Relaxed surfaces of PtCo2 (Cmcm)

Miller indices refer to the conventional cell with roughly a = 7.9 Å, b = 4.5 Å, c = 4.2 Å. A slab's termination, or an adsorbate's site, needn't be the most stable one. Unless it was free, the lattice is the bulk crystal's, which may come from another functional.

A (001) slab (12 Co and 6 Pt atoms, net moment 26 μB), relaxed in r2SCAN:
18
Lattice="4.4815 0 0 -2.2408 3.9976 0 0 0 24.6242" pbc="T T F"
Pt 1.455 0 7.054
Co -0.734 1.378 7.19
Co 1.507 2.619 7.19
Pt 3.048 0 9.194
Co 0.746 1.398 9.164
Co 2.987 2.6 9.164
Pt 1.403 0 11.276
Co -0.749 1.409 11.258
Co 1.492 2.588 11.258
Pt 3.078 0 13.348
Co 0.749 1.409 13.366
Co 2.99 2.588 13.366
Pt 1.434 0 15.43
Co -0.746 1.398 15.46
Co 1.495 2.6 15.46
Co 0.734 1.378 17.434
Co 2.975 2.619 17.434
Pt 3.026 0 17.571

A (010) slab (20 Co and 10 Pt atoms, net moment 44.3 μB), relaxed in r2SCAN:
30
Lattice="4.1617 0 0 0 7.9952 0 0 0 23.9313" pbc="T T F"
Pt 3.121 0 7.103
Co 3.121 2.577 7.237
Co 3.121 5.418 7.237
Pt 1.04 3.998 7.69
Co 1.04 1.372 7.87
Co 1.04 6.623 7.87
Co 3.121 1.387 9.321
Co 3.121 6.608 9.321
Pt 3.121 3.998 9.438
Pt 1.04 0 10.055
Co 1.04 2.581 10.078
Co 1.04 5.414 10.078
Co 3.121 2.574 11.575
Co 3.121 5.421 11.575
Pt 3.121 0 11.698
Pt 1.04 3.998 12.233
Co 1.04 1.424 12.357
Co 1.04 6.571 12.357
Co 3.121 1.416 13.853
Pt 3.121 3.998 13.877
Co 3.121 6.579 13.853
Pt 1.04 0 14.493
Co 1.04 2.611 14.61
Co 1.04 5.384 14.61
Co 3.121 2.626 16.061
Co 3.121 5.369 16.061
Pt 3.121 0 16.241
Co 1.04 1.42 16.694
Co 1.04 6.575 16.694
Pt 1.04 3.998 16.828

A (311) slab (24 Co and 12 Pt atoms, net moment 52 μB), relaxed in r2SCAN:
36
Lattice="6.1159 0 0 -1.19 6.075 0 0 0 24.7021" pbc="T T F"
Co 0.146 1.506 7.221
Pt 3.46 5.558 7.154
Co 1.806 3.473 7.289
Pt 0.804 5.813 7.412
Co 3.697 1.872 7.52
Co 5.279 3.824 7.555
Co 3.353 3.834 9.086
Pt 1.782 1.776 9.206
Co -1.123 5.757 9.218
Co 0.811 4.214 9.425
Co 3.695 0.052 9.503
Pt 5.256 2.121 9.512
Co 1.717 0.068 11.134
Pt 5.055 4.127 11.23
Co 3.336 1.969 11.256
Co 5.301 0.452 11.455
Pt 2.42 4.412 11.456
Co 0.839 2.364 11.578
Co 4.99 2.374 13.125
Pt 3.41 0.325 13.246
Co 0.529 4.286 13.247
Co 2.494 2.769 13.446
Pt 0.775 0.611 13.472
Co 4.113 4.67 13.568
Pt 0.574 2.616 15.191
Co 2.135 4.686 15.199
Co 5.019 0.524 15.277
Pt 4.048 2.962 15.497
Co -0.353 5.055 15.484
Co 2.477 0.903 15.616
Co 0.551 0.914 17.147
Co 2.133 2.866 17.182
Pt 3.836 5 17.29
Co 4.024 1.265 17.414
Co -0.432 3.232 17.481
Pt 1.18 5.254 17.549

A (310) slab (20 Co and 10 Pt atoms, net moment 43.1 μB), relaxed in r2SCAN:
30
Lattice="4.1617 0 0 0 7.8211 0 0 0 24.2748" pbc="T T F"
Pt 1.04 2.846 7.181
Co 1.04 0.132 7.308
Co 1.04 5.355 7.317
Pt 3.121 1.356 7.87
Co 3.121 6.588 7.911
Co 3.121 4.078 7.985
Co 1.04 4.016 9.408
Co 1.04 1.49 9.506
Pt 1.04 6.71 9.466
Co 3.121 2.719 10.135
Co 3.121 0.227 10.253
Pt 3.121 5.286 10.298
Co 1.04 0.176 11.669
Pt 1.04 2.871 11.712
Co 1.04 5.443 11.837
Co 3.121 6.699 12.438
Pt 3.121 1.45 12.563
Co 3.121 4.145 12.606
Co 1.04 4.094 14.021
Pt 1.04 6.856 13.977
Co 1.04 1.602 14.14
Co 3.121 2.831 14.769
Pt 3.121 5.432 14.808
Co 3.121 0.306 14.866
Co 1.04 0.243 16.29
Pt 1.04 2.965 16.405
Co 1.04 5.554 16.364
Co 3.121 4.189 16.967
Co 3.121 6.788 16.958
Pt 3.121 1.475 17.094
